Relaxed structures: Pbcm CaNb2O4(010) on P63mc ZnO(11-20)

1 cell of CaNb2O4(010) on 1 of ZnO(11-20), with [100] along [0001]; the film is strained by +3.0% and −4.0% in the plane and +0.2% along its normal. The learned potential PET-MAD placed the film on the substrate, for up to three pairs of terminations. DFT then relaxed up to 6 Å on each side of the interface, with the rest of the substrate held and the rest of the film rigid, and the same atoms of each slab alone.

The interface (8 Ca, 16 Nb, 60 O and 28 Zn atoms), relaxed in r2SCAN+rVV10:
112
Lattice="5.2019 0 0 0 5.5981 0 0 0 60.48" pbc="T T F"
O 3.242 0.98 7.579
O 0.642 4.628 7.582
Zn 5.065 0.711 7.825
Zn 2.465 4.895 7.827
Zn 2.601 1.911 9.15
Zn 0 3.692 9.148
O 0.631 1.843 9.201
O 3.232 3.761 9.2
O 3.218 0.95 10.797
Zn 5.193 0.916 10.831
O 0.618 4.651 10.798
Zn 2.592 4.683 10.832
O 0.627 1.866 12.42
Zn 2.603 1.866 12.42
Zn 0.002 3.732 12.42
O 3.228 3.732 12.42
Zn 0.002 0.933 14.036
O 3.228 0.933 14.036
O 0.627 4.665 14.036
Zn 2.603 4.665 14.036
O 0.627 1.866 15.652
Zn 2.603 1.866 15.652
Zn 0.002 3.732 15.652
O 3.228 3.732 15.652
Zn 0.002 0.933 17.268
O 3.228 0.933 17.268
O 0.627 4.665 17.268
Zn 2.603 4.665 17.268
O 0.627 1.866 18.884
Zn 2.603 1.866 18.884
Zn 0.002 3.732 18.884
O 3.228 3.732 18.884
Zn 0.002 0.933 20.5
O 3.228 0.933 20.5
O 0.627 4.665 20.5
Zn 2.603 4.665 20.5
O 0.627 1.866 22.116
Zn 2.603 1.866 22.116
Zn 0.002 3.732 22.116
O 3.228 3.732 22.116
O 3.224 0.922 23.72
Zn 5.2 0.925 23.719
Zn 2.579 4.665 23.7
O 0.611 4.653 23.762
Zn 2.548 1.894 25.252
O 3.238 3.734 25.305
O 0.576 1.87 25.356
Zn 0.017 3.762 25.449
Zn 2.62 4.721 26.843
Zn 5.029 0.864 26.886
O 3.069 1.022 26.965
O 0.647 4.681 27.058
Zn 2.043 2.283 28.078
O 0.39 1.625 28.599
O 3.029 3.793 28.555
Ca 1.238 5.138 29.452
Zn 4.322 2.72 29.567
O 0.313 3.617 31.028
O 3.009 2.208 31.098
O 2.916 5.036 31.12
O 0.366 0.814 31.18
Nb 2.092 0.812 32.421
Nb 4.681 2.206 32.446
Nb 2.092 3.615 32.388
Nb 4.662 5.015 32.384
O 2.949 2.221 33.708
O 0.344 3.634 33.742
O 2.973 5.004 33.691
O 0.344 0.792 33.766
Ca 1.354 2.223 35.334
Ca 4.479 5.022 35.416
O 0.274 0.849 37.012
O 0.275 3.597 37.011
O 2.872 5.023 37.039
O 2.839 2.223 37.082
Nb 1.152 5.022 38.307
Nb 3.736 0.824 38.351
Nb 1.152 2.223 38.395
Nb 3.736 3.623 38.35
O 2.84 5.022 39.619
O 0.275 0.8 39.691
O 2.873 2.224 39.662
O 0.275 3.646 39.69
Ca 4.479 2.223 41.286
Ca 1.354 5.022 41.368
O 0.356 0.849 42.965
O 2.994 2.223 43.035
O 0.357 3.597 42.963
O 2.96 5.023 42.992
Nb 2.095 0.824 44.304
Nb 4.679 2.223 44.348
Nb 2.096 3.622 44.303
Nb 4.679 5.022 44.26
O 0.355 0.801 45.644
O 2.96 2.224 45.616
O 0.357 3.646 45.643
O 2.993 5.022 45.573
Ca 1.354 2.223 47.239
Ca 4.479 5.022 47.321
O 0.292 0.833 48.912
O 0.294 3.613 48.911
O 2.844 5.021 48.929
O 2.856 2.221 48.954
Nb 3.736 0.813 50.224
Nb 3.736 3.629 50.222
Nb 1.157 2.221 50.272
Nb 1.174 5.02 50.253
O 0.258 0.803 51.547
O 0.259 3.639 51.547
O 2.884 5.019 51.479
O 2.86 2.221 51.56
Ca 4.561 2.223 52.914

The strained slab of Pbcm CaNb2O4(010) alone (8 Ca, 16 Nb and 32 O atoms), relaxed in r2SCAN+rVV10:
56
Lattice="5.2019 0 0 0 5.5981 0 0 0 38.4" pbc="T T F"
Ca 1.282 5.021 7.58
O 0.396 0.825 8.981
O 0.396 3.619 8.981
O 2.951 5.021 8.973
O 2.966 2.222 9.052
Nb 2.116 0.831 10.303
Nb 4.686 2.222 10.269
Nb 2.116 3.613 10.303
Nb 4.696 5.021 10.254
O 0.354 0.81 11.615
O 2.981 2.222 11.598
O 0.354 3.635 11.615
O 3.002 5.021 11.563
Ca 1.36 2.224 13.206
Ca 4.486 5.023 13.289
O 0.28 0.85 14.885
O 0.281 3.598 14.884
O 2.878 5.024 14.912
O 2.846 2.224 14.955
Nb 3.743 0.825 16.224
Nb 3.742 3.623 16.223
Nb 1.158 5.023 16.18
Nb 1.158 2.224 16.268
O 2.879 2.224 17.535
O 2.846 5.023 17.492
O 0.281 0.801 17.564
O 0.281 3.647 17.563
Ca 4.485 2.224 19.159
Ca 1.36 5.023 19.241
O 0.362 0.85 20.838
O 0.363 3.598 20.836
O 3 2.224 20.908
O 2.967 5.024 20.865
Nb 4.686 5.023 22.133
Nb 2.102 0.825 22.177
Nb 4.686 2.224 22.221
Nb 2.102 3.623 22.176
O 2.999 5.023 23.446
O 0.361 0.802 23.517
O 2.966 2.224 23.489
O 0.363 3.647 23.516
Ca 1.36 2.224 25.112
Ca 4.486 5.023 25.194
O 0.298 0.834 26.785
O 2.862 2.222 26.827
O 0.3 3.614 26.784
O 2.85 5.022 26.802
Nb 3.742 0.814 28.096
Nb 1.163 2.222 28.145
Nb 3.743 3.63 28.095
Nb 1.18 5.021 28.125
O 0.264 0.804 29.42
O 2.866 2.222 29.433
O 0.265 3.64 29.419
O 2.89 5.019 29.352
Ca 4.568 2.224 30.787

The interface (8 Ca, 16 Nb, 60 O and 28 Zn atoms), relaxed in r2SCAN+rVV10:
112
Lattice="5.2019 0 0 0 5.5981 0 0 0 60.48" pbc="T T F"
O 3.242 0.98 7.511
O 0.642 4.628 7.513
Zn 5.065 0.711 7.756
Zn 2.465 4.895 7.759
O 0.631 1.843 9.133
Zn 2.601 1.911 9.081
Zn 0 3.692 9.08
O 3.232 3.761 9.131
O 3.218 0.95 10.729
O 0.618 4.651 10.73
Zn 5.193 0.916 10.762
Zn 2.592 4.683 10.764
O 0.627 1.866 12.351
Zn 2.603 1.866 12.351
Zn 0.002 3.732 12.351
O 3.228 3.732 12.351
Zn 0.002 0.933 13.968
O 3.228 0.933 13.968
O 0.627 4.665 13.968
Zn 2.603 4.665 13.968
O 0.627 1.866 15.584
Zn 2.603 1.866 15.584
Zn 0.002 3.732 15.584
O 3.228 3.732 15.584
Zn 0.002 0.933 17.2
O 3.228 0.933 17.2
O 0.627 4.665 17.2
Zn 2.603 4.665 17.2
O 0.627 1.866 18.816
Zn 2.603 1.866 18.816
Zn 0.002 3.732 18.816
O 3.228 3.732 18.816
Zn 0.002 0.933 20.432
O 3.228 0.933 20.432
O 0.627 4.665 20.432
Zn 2.603 4.665 20.432
O 0.627 1.866 22.048
Zn 2.603 1.866 22.048
Zn 0.002 3.732 22.048
O 3.228 3.732 22.048
Zn 2.58 4.665 23.632
O 3.224 0.923 23.654
Zn 5.2 0.927 23.651
O 0.611 4.655 23.693
Zn 2.548 1.892 25.188
O 3.238 3.732 25.237
O 0.576 1.873 25.291
Zn 0.017 3.764 25.377
Zn 5.028 0.872 26.819
Zn 2.623 4.715 26.779
O 3.067 1.019 26.903
O 0.646 4.687 26.984
Zn 2.043 2.271 28.023
O 0.384 1.62 28.546
O 3.024 3.79 28.493
Ca 1.201 5.11 29.354
Zn 4.295 2.684 29.521
O 2.939 2.15 30.995
O 0.247 3.591 30.991
O 0.266 0.711 31.119
O 2.807 4.978 31.115
Nb 1.141 2.158 32.298
Nb 3.735 0.762 32.356
Nb 3.719 3.567 32.355
Nb 1.144 4.961 32.424
O 2.833 2.163 33.612
O 0.275 0.795 33.709
O 0.271 3.525 33.694
O 2.875 4.964 33.679
Ca 4.486 4.958 35.277
Ca 1.361 2.159 35.359
O 0.363 0.735 36.954
O 2.968 2.16 36.983
O 0.364 3.584 36.955
O 3.001 4.958 37.025
Nb 4.688 2.159 38.25
Nb 2.104 0.76 38.293
Nb 2.103 3.559 38.294
Nb 4.688 4.958 38.338
O 0.363 0.783 39.633
O 2.999 2.16 39.562
O 0.363 3.536 39.634
O 2.967 4.959 39.605
Ca 1.361 4.959 41.229
Ca 4.486 2.159 41.311
O 0.281 0.734 42.906
O 2.88 2.16 42.935
O 0.282 3.585 42.908
O 2.846 4.958 42.978
Nb 3.744 0.76 44.246
Nb 1.16 2.159 44.203
Nb 3.744 3.56 44.247
Nb 1.16 4.959 44.291
O 2.847 2.16 45.516
O 0.281 0.783 45.586
O 0.283 3.536 45.587
O 2.88 4.959 45.559
Ca 4.486 4.958 47.182
Ca 1.361 2.159 47.264
O 0.369 0.723 48.841
O 0.369 3.597 48.841
O 2.937 2.159 48.887
O 2.982 4.958 48.935
Nb 4.673 2.158 50.087
Nb 2.095 0.747 50.217
Nb 2.096 3.569 50.217
Nb 4.678 4.957 50.239
O 0.342 0.808 51.468
O 3.005 2.158 51.472
O 0.344 3.509 51.466
O 2.99 4.957 51.475
Ca 4.627 2.165 52.977

The strained slab of Pbcm CaNb2O4(010) alone (8 Ca, 16 Nb and 32 O atoms), relaxed in r2SCAN+rVV10:
56
Lattice="5.2019 0 0 0 5.5981 0 0 0 38.4" pbc="T T F"
Ca 1.2 4.966 7.512
O 0.306 0.712 9.001
O 2.865 2.166 9
O 0.306 3.62 9.001
O 2.82 4.965 8.992
Nb 1.16 2.166 10.235
Nb 3.737 0.778 10.254
Nb 3.737 3.554 10.254
Nb 1.163 4.965 10.386
O 2.851 2.166 11.542
O 0.274 0.805 11.632
O 0.273 3.527 11.632
O 2.912 4.965 11.584
Ca 4.483 4.966 13.205
Ca 1.357 2.167 13.287
O 0.359 0.742 14.883
O 2.964 2.168 14.911
O 0.361 3.592 14.884
O 2.997 4.966 14.954
Nb 2.1 0.768 16.222
Nb 4.684 2.167 16.178
Nb 2.1 3.567 16.223
Nb 4.684 4.966 16.267
O 2.996 2.167 17.491
O 2.963 4.967 17.534
O 0.36 0.791 17.562
O 0.36 3.543 17.562
Ca 4.482 2.167 19.24
Ca 1.357 4.966 19.158
O 0.278 0.742 20.835
O 0.279 3.592 20.837
O 2.876 2.168 20.864
O 2.843 4.966 20.907
Nb 1.157 2.167 22.132
Nb 3.74 0.767 22.175
Nb 3.741 3.567 22.176
Nb 1.157 4.966 22.22
O 2.844 2.167 23.445
O 0.278 0.791 23.515
O 0.279 3.544 23.516
O 2.876 4.967 23.488
Ca 4.483 4.966 25.111
Ca 1.357 2.167 25.193
O 0.365 0.731 26.769
O 2.934 2.167 26.816
O 0.365 3.605 26.769
O 2.979 4.966 26.864
Nb 4.669 2.166 28.016
Nb 2.092 0.755 28.145
Nb 2.092 3.577 28.145
Nb 4.675 4.965 28.168
O 0.338 0.816 29.397
O 3.002 2.165 29.401
O 0.34 3.516 29.394
O 2.986 4.964 29.404
Ca 4.624 2.172 30.906
